Relaxed structures: amorphous SiO2/HfO2 with an oxide layer of 50% P and 50% Sc

Each slab has the added oxide between SiO2 below and HfO2 above. Learned potentials melted, quenched and relaxed it. DFT then relaxed only its middle, for up to 12 steps.

A slab (Hf24O112P4Sc4Si24), relaxed in r2SCAN:
168
Lattice="10.5 0 0 0 10.5 0 0 0 30" pbc="T T F"
O 7.487 4.775 5.406
O 4.785 4.361 5.516
O 6.222 2.207 5.678
O 9.976 4.324 5.84
O 2.153 3.563 5.875
O 9.567 6.902 5.871
Si 6.265 3.812 5.965
O 1.538 8.068 6.091
O 0.274 1.742 6.165
Si 8.825 5.439 6.169
O 6.051 10.086 6.238
O 8.296 1.01 6.332
O 9.984 9.557 6.26
Si 0.625 3.317 6.41
Si 3.409 4.463 6.398
O 2.889 5.972 6.42
O 4.306 8.141 6.495
Si 10.488 8.053 6.609
Si 6.728 1.001 6.662
Si 9.77 0.587 6.753
Si 2.859 7.511 6.86
Si 5.507 8.925 7.242
O 6.395 3.799 7.585
O 8.242 5.737 7.656
O 6.797 7.999 7.679
O 3.838 4.085 7.932
O 0.604 3.731 7.964
O 6.477 1.127 8.29
O 0.049 7.833 8.261
O 9.853 0.628 8.36
O 2.609 7.785 8.444
Si 7.15 6.618 8.473
Si 5.287 4.387 8.594
O 4.895 9.647 8.56
O 5.663 5.964 8.661
Si 1.29 8.192 9.276
Si 5.642 0.289 9.463
Si 0.594 3.476 9.508
O 1.349 9.809 9.494
Si 0.365 0.575 9.604
O 1.148 1.97 9.667
O 7.776 6.745 9.902
O 9.583 3.745 10.081
O 5.526 3.879 10.108
O 4.504 1.209 10.184
O 1.576 4.424 10.396
O 1.255 7.473 10.723
O 6.551 10.143 10.704
O 10.028 0.528 10.976
O 9.392 8.472 10.963
Si 8.418 7.223 11.257
Si 9.178 4.311 11.544
Si 4.074 1.771 11.654
O 2.651 2.535 11.747
Si 5.978 4.003 11.685
O 7.636 3.879 11.847
O 9.236 5.925 11.797
Si 1.75 3.859 11.913
Si 9.823 9.737 11.904
O 7.208 7.864 12.122
O 3.303 7.838 12.178
Si 7.01 9.49 12.157
O 5.305 2.631 12.284
Si 1.673 7.944 12.259
O 0.083 3.862 12.438
O 5.322 5.278 12.418
O 3.795 0.524 12.632
O 0.746 9.299 12.564
O 8.444 10.075 12.711
O 2.432 4.737 13.05
Sc 3.788 6.266 13.201
O 5.924 9.693 13.323
O 1.387 6.983 13.534
Si 4.515 10.261 13.815
Sc 0.384 5.303 14.183
O 3.499 9.206 14.452
O 9.265 6.111 14.608
O 10.396 1.026 14.792
O 4.901 0.817 15.056
O 10.137 3.551 15.225
O 4.316 6.915 15.573
P 0.237 2.258 15.653
O 8.725 8.792 15.662
O 1.766 2.446 15.864
O 1.86 5.262 15.933
O 4.665 4.541 16.099
Sc 8.661 6.911 16.191
Hf 2.965 8.609 16.21
O 1.173 9.342 16.254
Hf 9.904 10.109 16.252
O 6.644 6.214 16.401
P 5.137 5.971 16.485
P 4.941 0.667 16.598
Hf 3.022 3.652 16.891
O 10.189 1.715 17.04
O 4.453 9.732 16.967
O 6.323 1.002 17.1
O 3.823 1.603 17.14
P 1.351 5.992 17.23
O 10.41 6.334 17.195
O 2.256 7.181 17.505
O 4.892 6.18 18.012
O 1.739 4.866 18.25
O 9.111 10.214 18.336
O 8.214 7.741 18.356
O 8.096 5.011 18.603
O 3.914 3.478 18.659
O 1.698 10.475 18.838
Hf 6.816 6.478 18.854
Sc 6.957 1.232 19.126
Hf 10.407 1.15 19.085
O 1.383 2.522 19.222
O 5.009 0.448 19.269
Hf 3.209 1.388 19.356
O 8.843 2.27 19.535
O 3.377 8.203 19.999
Hf 8.635 8.954 19.97
O 6.462 2.882 20.076
Hf 8.351 4.041 20.25
O 6.544 8.01 20.18
O 10.402 8.071 20.194
Hf 1.686 4.175 20.34
Hf 1.609 9.08 20.345
Hf 4.843 4.032 20.382
Hf 4.98 9.269 20.389
O 10.288 4.794 20.704
O 6.622 5.357 20.709
O 7.094 10.452 20.65
O 10.32 0.094 20.785
O 3.263 5.349 20.791
O 3.18 0.049 20.909
O 3.333 2.723 20.894
O 1.528 4.091 22.444
O 5.03 4.088 22.442
O 8.525 4.09 22.441
O 1.532 9.341 22.448
O 5.025 9.339 22.442
O 8.527 9.339 22.445
O 1.527 1.369 22.64
O 5.026 1.367 22.641
O 8.527 1.366 22.639
O 1.528 6.619 22.639
O 5.028 6.616 22.636
O 8.528 6.618 22.639
Hf 3.276 0.254 22.93
Hf 6.775 0.255 22.927
Hf 10.277 0.256 22.929
Hf 3.277 5.504 22.925
Hf 6.777 5.504 22.925
Hf 10.277 5.506 22.926
Hf 1.527 2.842 24.029
Hf 5.027 2.842 24.029
Hf 8.526 2.842 24.026
Hf 1.529 8.09 24.031
Hf 5.028 8.091 24.027
Hf 8.528 8.091 24.03
O 3.278 4.137 24.401
O 6.777 4.139 24.403
O 10.274 4.138 24.4
O 3.28 9.386 24.407
O 6.775 9.388 24.401
O 10.276 9.387 24.404
O 3.275 1.695 24.455
O 6.777 1.696 24.451
O 10.276 1.697 24.453
O 3.279 6.943 24.451
O 6.778 6.946 24.451
O 10.278 6.945 24.453

A slab (Hf24O112P4Sc4Si24), relaxed in r2SCAN:
168
Lattice="10.5 0 0 0 10.5 0 0 0 29" pbc="T T F"
O 8.751 1.072 5.001
O 0.899 1.515 5.118
O 9.747 3.645 5.209
O 7.981 8.925 5.279
O 6.188 0.344 5.479
O 3.649 1.097 5.533
O 9.071 6.394 5.485
Si 9.928 2.061 5.589
Si 7.746 10.481 5.718
O 7.373 4.471 5.858
Si 8.949 4.845 5.99
Si 2.13 1.106 6.117
Si 8.864 7.868 6.16
O 10.311 8.581 6.239
Si 5.07 1.144 6.331
O 5.533 2.681 6.498
O 1.906 10.106 6.693
Si 6.373 3.944 7.008
O 9.815 1.931 7.218
O 2.064 2.247 7.25
O 8.029 0.079 7.324
O 5.334 5.141 7.349
Si 0.784 9.171 7.376
O 9.45 4.824 7.547
O 8.181 7.773 7.645
O 4.922 0.519 7.831
O 1.421 7.861 8.062
Si 9.256 0.728 8.157
O 7.304 3.575 8.302
O 10.433 10.126 8.388
O 3.167 4.187 8.498
Si 4.35 5.271 8.618
Si 2.384 2.801 8.713
O 3.718 6.763 8.697
Si 8.484 4.566 8.845
Si 7.76 7.52 9.175
Si 4.37 0.591 9.316
Si 2.217 7.143 9.255
O 7.786 5.919 9.369
O 3.545 1.964 9.527
O 3.271 9.933 9.509
O 8.741 1.134 9.629
O 1.036 2.793 9.556
O 6.319 8.182 9.571
O 1.493 5.822 9.913
O 5.188 5.083 9.992
O 9.275 3.943 10.098
O 8.842 8.148 10.214
O 5.614 0.175 10.306
O 2.138 8.037 10.597
Si 0.074 3.255 10.753
Si 5.845 9.124 10.838
Si 2.99 9.33 10.998
Si 8.82 1.109 11.254
Si 4.802 4.725 11.505
Si 1.726 5.493 11.506
O 4.432 8.746 11.53
O 10.132 1.991 11.677
O 5.168 3.171 11.712
Si 8.612 8.673 11.737
O 7.487 1.794 11.824
O 0.864 4.161 11.796
O 3.271 5.122 11.779
O 7.014 8.921 11.945
O 9.24 10.166 11.85
O 2.243 10.387 11.919
O 1.181 6.579 12.543
Si 6.227 2.367 12.648
O 5.703 5.552 12.609
O 9.275 7.646 12.776
O 5.358 1.202 13.331
Sc 1.463 0.673 13.508
Si 10.485 6.893 13.573
O 6.799 3.577 13.67
P 6.207 5.03 14.012
O 9.988 5.448 14.181
O 8.05 0.899 14.534
O 7.235 5.985 14.532
O 2.68 10.053 14.607
O 2.411 2.048 14.743
O 0.545 7.795 14.75
O 10.454 10.429 14.694
Hf 4.31 0.927 14.951
O 5.043 4.813 14.959
P 8.998 10.493 15.314
O 8.48 9.046 15.391
O 8.922 3.612 15.524
P 9.776 4.86 15.635
O 5.482 2.268 15.905
Hf 1.489 9.034 15.912
O 3.038 7.672 16.046
O 5.175 10.072 16.041
O 0.666 4.349 16.115
Sc 7.603 2.206 16.195
Sc 7.652 7.405 16.174
O 5.587 7.223 16.279
O 9.16 5.998 16.463
Hf 1.542 2.506 16.561
O 9.139 0.701 16.671
Sc 5.053 3.966 16.85
P 4.221 7.272 16.907
O 1.499 0.441 16.986
O 3.271 2.819 17.432
O 6.99 3.783 17.486
O 3.925 5.864 17.536
O 0.472 8.559 17.66
Hf 5.763 10.133 17.895
O 7.322 8.677 17.951
O 6.953 1.257 18.081
O 4.241 8.3 18.071
O 0.481 2.418 18.309
O 3.983 0.27 18.746
Hf 0.661 0.261 18.866
O 0.27 5.548 18.898
O 5.031 3.914 19.09
Hf 7.019 2.891 19.282
Hf 0.476 7.483 19.313
Hf 3.676 2.202 19.415
O 9.33 10.239 19.53
Hf 3.816 5.463 19.617
O 1.792 9.272 19.72
Hf 0.328 3.832 19.768
O 2.418 3.937 19.869
Hf 7.833 8.996 19.873
O 5.811 9.427 19.927
O 8.911 3.071 19.958
Hf 3.814 8.926 19.981
O 1.948 1.389 20.133
O 2.344 6.88 20.083
O 9.09 7.427 20.107
O 5.545 1.802 20.209
O 5.16 6.823 20.164
O 0.315 0.066 21.74
O 3.816 0.062 21.737
O 7.32 0.06 21.738
O 0.322 5.317 21.745
O 3.814 5.31 21.742
O 7.316 5.311 21.74
O 0.318 2.595 21.931
O 3.817 2.587 21.934
O 7.319 2.587 21.934
O 0.319 7.843 21.933
O 3.817 7.836 21.936
O 7.319 7.837 21.934
Hf 2.065 1.476 22.22
Hf 5.567 1.474 22.221
Hf 9.069 1.475 22.223
Hf 2.067 6.724 22.228
Hf 5.567 6.723 22.225
Hf 9.069 6.726 22.224
Hf 0.319 4.06 23.326
Hf 3.817 4.059 23.325
Hf 7.318 4.059 23.323
Hf 0.319 9.313 23.324
Hf 3.818 9.31 23.322
Hf 7.319 9.31 23.323
O 2.066 0.105 23.692
O 5.567 0.103 23.694
O 9.066 0.103 23.698
O 2.066 2.911 23.749
O 5.568 2.911 23.748
O 2.068 5.354 23.704
O 5.566 5.352 23.698
O 9.065 5.353 23.695
O 5.568 8.162 23.748
O 9.07 2.911 23.751
O 2.068 8.164 23.752
O 9.069 8.162 23.751

A slab (Hf24O112P4Sc4Si24), relaxed in r2SCAN:
168
Lattice="10.5 0 0 0 10.5 0 0 0 30" pbc="T T F"
O 8.5 3.417 5.045
O 6.526 1.433 5.563
Si 7.221 2.867 5.964
O 3.839 0.305 6.133
O 5.876 3.805 6.177
Si 9.366 3.855 6.434
Si 5.399 0.698 6.529
O 9.153 5.465 6.587
O 0.466 3.497 6.654
O 6.089 9.77 6.797
O 1.533 9.385 6.984
Si 2.679 0.043 7.28
O 8.234 2.994 7.316
O 3.312 3.668 7.277
O 7.688 7.738 7.375
O 1.906 1.447 7.512
Si 4.943 3.433 7.488
Si 1.785 3.06 7.579
O 5.182 1.82 7.72
Si 8.811 6.591 7.707
O 10.291 7.312 7.9
Si 6.584 8.789 7.964
Si 1.046 8.331 8.163
O 2.461 7.602 8.606
O 5.242 8.067 8.587
O 3.459 9.999 8.627
O 5.672 4.279 8.668
O 8.081 5.749 8.905
O 7.314 9.8 9.013
O 1.367 3.552 9.076
Si 3.756 8.474 9.158
O 0.505 9.265 9.377
Si 6.866 4.901 9.589
O 3.622 3.086 10.447
O 7.633 3.713 10.426
Si 2.038 3.454 10.54
O 0.393 6.868 10.527
Si 7.783 9.637 10.527
O 8.783 8.381 10.569
O 6.168 5.826 10.747
Si 10.396 8.408 10.671
O 3.743 8.474 10.774
O 8.515 0.44 11.174
O 1.93 4.885 11.286
O 5.366 1.358 11.392
O 1.298 2.308 11.437
O 6.46 9.399 11.409
O 9.895 4.603 11.51
Si 0.575 5.689 11.619
Si 4.505 2.69 11.765
Si 8.458 3.969 11.795
O 2.415 10.493 11.805
O 0.241 8.836 12.195
Si 3.305 9.188 12.16
Si 5.778 0.066 12.3
O 5.31 3.941 12.345
Si 6.091 5.381 12.325
Si 2.105 1.404 12.523
O 8.618 2.61 12.647
Si 8.354 1.024 12.682
O 7.639 4.982 12.775
O 3.461 2.202 12.904
O 4.567 9.78 13.012
O 0.603 6.366 13.086
O 2.536 8.142 13.1
O 6.904 0.639 13.31
O 5.541 6.481 13.322
Si 0.945 7.939 13.391
O 9.406 0.381 13.696
O 1.347 1.217 13.912
Si 10.452 1.094 14.677
O 0.511 8.317 14.873
Sc 5.29 7.04 15.174
O 9.955 2.499 15.307
Sc 8.671 4.068 15.629
O 3.715 8.187 15.641
O 6.694 3.876 15.777
O 4.673 5.396 15.966
O 9.04 6.04 15.963
O 0.065 0.236 16.052
O 4.325 2.993 16.264
O 3.358 0.076 16.373
O 6.873 7.189 16.428
P 5.324 4.108 16.454
Sc 0.223 8.881 16.698
P 3.525 9.14 16.803
P 8.201 6.765 17.037
O 8.098 1.2 17.327
O 9.281 3.646 17.429
Hf 10.261 1.769 17.508
O 8.942 8.092 17.506
Sc 3.504 1.703 17.581
O 2.148 8.77 17.553
O 1.609 2.106 17.67
O 4.738 8.951 17.738
O 5.57 1.191 17.787
O 5.612 4.262 17.985
P 6.956 1.158 18.277
O 8.103 5.886 18.288
O 10.405 10.114 18.648
O 7.116 10.418 19.23
Hf 8.696 4.071 19.315
O 3.409 0.07 19.435
O 7.079 2.338 19.421
O 9.904 2.325 19.469
O 3.765 2.688 19.547
Hf 8.852 8.957 19.648
O 0.115 7.867 19.683
O 6.905 8.025 19.662
Hf 1.723 9.249 19.681
Hf 5.106 9.203 19.74
O 3.421 8.027 19.755
Hf 5.376 3.85 19.929
O 9.885 5.028 20.414
O 7.185 4.777 20.518
O 4.906 5.608 20.67
O 1.498 0.219 21.006
Hf 3.4 1.427 21.04
O 5.312 0.198 21.14
O 1.891 5.531 21.065
Hf 6.837 6.67 21.132
O 8.863 10.49 21.074
Hf 0.006 1.575 21.199
Hf 0.209 6.553 21.22
Hf 7.15 1.17 21.27
Hf 3.364 6.724 21.25
O 8.704 7.654 21.484
O 5.331 2.684 21.641
O 5.252 7.961 21.647
O 1.726 2.6 21.674
O 8.646 2.562 21.714
O 1.733 8.089 21.67
O 3.479 1.493 23.306
O 6.976 1.497 23.309
O 10.482 1.501 23.305
O 3.481 6.745 23.297
O 6.98 6.748 23.302
O 10.48 6.75 23.305
O 3.48 4.019 23.493
O 6.981 4.023 23.496
O 10.479 4.027 23.503
O 3.482 9.271 23.5
O 6.982 9.276 23.494
O 10.482 9.277 23.492
Hf 1.727 2.908 23.788
Hf 5.23 2.904 23.787
Hf 8.731 2.911 23.79
Hf 1.73 8.159 23.784
Hf 5.232 8.158 23.784
Hf 8.732 8.159 23.784
Hf 3.481 0.242 24.89
Hf 6.981 0.242 24.89
Hf 10.482 0.244 24.886
Hf 3.481 5.492 24.881
Hf 6.981 5.495 24.885
Hf 10.481 5.497 24.89
O 1.727 1.536 25.262
O 5.226 1.537 25.266
O 8.733 1.536 25.26
O 1.733 4.346 25.314
O 5.231 4.346 25.308
O 8.728 4.347 25.319
O 1.733 6.787 25.256
O 5.23 6.787 25.255
O 8.73 6.789 25.258
O 1.729 9.593 25.313
O 5.234 9.595 25.311
O 8.732 9.594 25.312

A slab (Hf24O112P4Sc4Si24), relaxed in r2SCAN:
168
Lattice="10.5 0 0 0 10.5 0 0 0 29" pbc="T T F"
O 1.021 2.878 5.021
O 8.848 3.365 5.001
O 8.934 8.699 5.149
O 9.662 0.844 5.152
O 3.728 3.622 5.187
O 1.872 5.429 5.208
O 8.555 5.945 5.231
O 5.6 1.878 5.489
Si 10.038 2.383 5.541
O 6.349 4.383 5.483
Si 2.183 3.877 5.617
Si 7.954 4.515 5.747
O 3.03 7.819 5.835
Si 5.149 3.364 5.935
Si 8.817 10.15 5.883
Si 9.135 7.288 5.95
O 4.617 9.996 6.004
O 7.244 10.468 6
O 0.26 7.228 6.128
Si 1.817 6.752 6.163
Si 5.798 0.552 6.38
Si 4.233 8.568 6.67
O 5.679 7.827 6.865
O 10.024 2.492 7.169
O 2.139 3.711 7.238
O 8.223 7.359 7.309
O 8.171 4.303 7.363
O 9.385 9.998 7.385
O 4.959 3.397 7.563
O 2.187 6.271 7.675
O 5.723 0.973 7.962
Si 6.803 7.678 8.034
Si 9.48 3.697 8.111
O 0.044 4.913 8.214
O 3.749 8.803 8.184
O 1.15 9.013 8.182
Si 1.66 4.864 8.27
Si 10.202 9.527 8.666
Si 5.303 2.338 8.76
O 6.276 6.496 9.032
Si 2.454 8.826 9.105
O 7.062 8.933 9.089
O 9.501 8.326 9.547
O 9.289 3.155 9.594
O 10.339 0.268 9.684
O 6.51 2.914 9.697
O 2.195 4.591 9.746
O 4.113 2.116 9.862
O 2.318 7.521 10.04
O 2.606 10.072 10.105
Si 8.115 8.672 10.348
Si 6.093 6.582 10.649
O 4.675 7.166 11.134
Si 9.535 3.212 11.193
Si 6.555 3.552 11.189
O 6.109 5.095 11.245
O 7.371 7.479 11.196
Si 10.007 0.229 11.283
Si 1.863 4.53 11.334
Si 3.086 7.269 11.446
O 8.595 9.858 11.369
Si 3.902 2.216 11.487
O 0.268 4.23 11.54
O 9.847 1.746 11.729
Si 2.424 10.067 11.714
O 8.06 3.591 11.776
O 2.787 3.318 11.882
O 2.366 5.925 12.012
O 3.382 0.818 12.121
O 5.383 2.764 12.094
O 0.835 10.175 12.051
O 2.91 8.632 12.333
O 9.315 0.347 14.204
O 4.24 5.212 14.237
O 9.905 2.879 14.254
O 7.322 3.083 14.448
O 4.242 1.729 14.517
Sc 5.351 3.441 14.612
O 5.863 7.248 14.608
O 9.089 8.355 14.616
O 8.859 5.066 14.801
P 8.71 3.552 14.919
Sc 7.88 6.752 14.855
P 8.68 9.767 15.068
P 5.017 6.072 15.24
O 7.15 9.777 15.24
O 1.948 1.494 15.661
Sc 10.353 1.478 15.702
O 6.082 5.063 15.734
P 3.47 1.542 15.82
O 4.223 6.799 16.336
O 8.919 3.038 16.39
Sc 6.063 8.584 16.487
O 9.311 10.231 16.452
O 3.976 0.272 16.575
O 3.973 2.84 16.591
O 7.647 7.216 16.705
O 7.106 9.276 18.034
O 10.229 1.551 18.107
O 2.253 5.111 18.126
O 2.197 8.508 18.133
O 10.009 5.091 18.195
O 4.753 8.537 18.185
O 7.551 1.594 18.275
O 7.527 4.933 18.256
O 4.75 5.092 18.391
Hf 8.718 6.681 18.383
O 9.765 8.497 18.389
O 2.613 1.562 18.452
Hf 8.735 3.325 18.512
Hf 3.409 3.497 18.529
Hf 3.475 6.789 18.485
Hf 3.342 10.144 18.499
Hf 8.771 10.382 18.519
Hf 0.851 5.105 19.719
Hf 6.18 5.096 19.748
O 7.238 6.963 19.739
Hf 0.799 8.502 19.724
Hf 0.969 1.569 19.75
Hf 6.127 8.699 19.756
Hf 6.338 1.584 19.899
O 4.781 3.118 20.037
O 1.995 3.4 20.009
O 2.006 6.814 19.968
O 1.967 10.22 19.997
O 4.769 10.46 19.991
O 7.326 3.334 20.125
O 9.994 3.279 20.151
O 9.962 6.746 20.208
O 4.721 6.905 20.196
O 7.363 10.341 20.217
O 10.006 10.397 20.176
O 0.619 1.58 21.856
O 5.872 1.583 21.875
O 0.619 5.075 21.86
O 5.87 5.081 21.875
O 0.62 8.58 21.858
O 5.872 8.577 21.874
O 8.591 8.576 22.05
O 3.344 1.579 22.063
O 8.591 1.576 22.059
O 3.345 5.075 22.065
O 8.59 5.077 22.053
O 3.346 8.58 22.064
Hf 9.708 3.327 22.338
Hf 9.71 6.827 22.338
Hf 9.708 10.326 22.337
Hf 4.462 3.327 22.361
Hf 4.462 6.828 22.358
Hf 4.46 10.33 22.357
Hf 1.867 1.576 23.446
Hf 1.871 5.074 23.448
Hf 1.871 8.578 23.445
Hf 7.127 1.575 23.457
Hf 7.127 5.076 23.454
Hf 7.128 8.574 23.453
O 0.577 3.326 23.813
O 5.832 3.331 23.834
O 0.578 6.828 23.812
O 5.831 6.828 23.834
O 0.575 10.332 23.811
O 5.831 10.33 23.829
O 3.019 3.324 23.882
O 8.275 3.328 23.871
O 3.017 6.827 23.875
O 8.276 6.827 23.869
O 3.016 10.327 23.878
O 8.274 10.321 23.871

A slab (Hf24O112P4Sc4Si24), relaxed in r2SCAN:
168
Lattice="10.5 0 0 0 10.5 0 0 0 30" pbc="T T F"
O 0.058 4.29 5.48
O 0.013 8.662 5.472
O 9.067 2.102 5.588
O 8.322 10.027 5.55
O 1.52 6.485 5.722
O 8.272 7.332 5.745
O 2.605 4.09 5.845
O 2.578 8.879 5.811
O 6.614 1.457 5.869
O 8.034 4.657 5.942
Si 9.26 3.594 6.148
Si 9.034 8.709 6.121
Si 8.101 0.973 6.224
Si 1.323 4.971 6.219
Si 1.286 8.006 6.2
O 4.821 10.1 6.235
O 4.25 2.17 6.329
O 4.728 7.453 6.366
Si 5.319 1.043 6.725
O 4.949 4.838 6.667
Si 8.076 6.075 6.749
Si 3.943 8.838 6.662
Si 3.852 3.66 6.757
Si 5.199 6.271 7.372
O 6.773 6.34 7.633
O 9.126 8.83 7.746
O 8.233 0.871 7.847
O 9.481 3.463 7.766
O 1.112 4.947 7.847
O 9.29 6.03 7.83
O 1.049 8.034 7.812
O 3.565 8.89 8.241
O 5.707 0.946 8.315
O 3.523 3.583 8.317
Si 10.117 4.784 8.47
Si 10.39 8.672 8.748
O 4.507 6.543 8.819
Si 7.152 0.854 9.066
O 1.491 1.993 9.094
O 0.403 10.115 9.208
Si 3.77 7.813 9.411
Si 2.672 3.156 9.589
O 9.885 5.027 10.04
O 9.986 7.746 9.998
Si 1.275 0.654 10.051
O 7.578 2.048 10.104
O 6.888 10.087 10.094
O 2.463 7.238 10.153
O 2.126 4.5 10.357
O 4.875 8.342 10.388
O 3.834 2.613 10.585
O 2.684 10.497 10.581
Si 9.919 6.416 10.91
Si 2.176 5.949 11.094
Si 5.915 9.276 11.113
O 0.443 1.012 11.368
Si 7.511 2.314 11.741
O 0.76 6.278 11.786
O 8.672 6.558 11.912
O 6.89 8.274 11.908
O 5.945 1.969 12.108
Si 4.426 2.48 12.085
O 4.875 10.013 12.123
Si 3.298 10.443 12.107
O 3.339 6 12.25
O 7.793 3.766 12.316
O 8.614 1.298 12.476
Si 10.216 1.576 12.677
O 3.394 1.431 12.754
O 4.359 3.889 12.903
P 7.692 7.366 12.859
O 0.062 3.099 12.964
O 2.256 9.601 13.002
P 3.419 4.998 13.452
O 6.862 6.295 13.501
O 1.999 4.551 13.71
O 8.459 8.294 13.752
O 0.571 0.955 14.036
Sc 7.979 4.572 14.114
Si 1.435 10 14.373
O 4.051 5.646 14.64
Hf 0.913 3.181 14.803
O 0.304 8.968 14.753
O 3.177 2.71 15.056
O 8.929 6.146 15.199
O 9.528 3.693 15.271
O 2.523 10.107 15.537
O 6.731 3.844 15.571
Hf 9.314 8.054 15.675
P 3.178 2.299 16.488
O 1.074 4.463 16.507
O 7.691 8.725 16.526
Sc 4.034 5.844 16.63
O 4.747 7.661 16.576
O 1.663 1.933 16.734
Sc 4.028 9.56 16.735
Hf 9.644 5.159 16.805
O 0.124 7.069 17.037
O 4.077 1.213 17.051
P 6.67 3.922 17.092
O 3.462 3.56 17.424
O 5.857 5.225 17.421
O 8.129 3.817 17.657
O 6.03 2.733 17.791
Hf 6.545 7.763 17.805
O 8.161 6.362 17.888
O 0.055 9.558 18.011
O 2.641 6.19 18.077
O 5.463 9.626 18.131
Hf 1.223 0.649 18.472
Hf 1.492 3.857 18.453
O 2.733 9.441 18.455
O 0.084 2.402 18.572
Hf 1.275 7.802 18.586
O 10.22 4.931 18.875
O 8.427 0.896 19.003
Hf 4.609 2.413 19.201
O 2.609 1.959 19.332
O 7.714 8.285 19.398
O 5.007 7.498 19.477
Hf 8.812 2.763 19.55
Hf 9.105 9.677 19.652
Hf 8.816 6.267 19.802
Sc 3.68 5.98 19.93
Hf 4.462 9.404 19.858
O 10.273 7.816 19.957
O 4.894 4.121 20.084
O 0.46 0.268 20.247
O 5.346 0.843 20.169
O 2.099 4.559 20.216
O 7.747 4.506 20.367
O 2.265 7.408 20.453
O 7.956 1.994 21.256
O 10.426 2.64 21.286
O 3.085 10.126 21.379
O 10.281 5.736 21.537
O 8.052 6.808 21.598
O 4.635 6.022 21.714
O 8.224 9.639 21.653
O 5.539 9.397 21.795
Hf 1.428 0.846 21.995
Hf 1.143 4.191 21.959
Hf 6.127 4.504 21.98
Hf 6.569 0.743 22.062
O 5.432 2.582 22.135
Hf 1.034 7.453 22.217
O 0.576 9.422 22.331
O 2.455 2.742 22.486
Hf 6.706 7.926 22.742
Hf 9.126 2.427 22.905
O 7.76 3.922 23.027
O 2.071 5.648 22.965
Hf 8.915 5.735 23.122
Hf 3.914 9.562 23.198
O 6.637 5.998 23.429
O 2.618 7.976 23.424
Hf 9.299 9.706 23.364
O 10.447 0.978 23.515
O 10.222 4.116 23.548
Hf 3.925 6.235 23.529
O 7.949 0.884 23.571
Hf 4.041 2.333 23.568
O 9.998 7.395 23.608
O 2.719 0.625 23.728
O 5.233 0.643 23.688
O 4.372 4.283 24.043
O 5.003 7.948 23.962
O 7.765 8.684 24.135
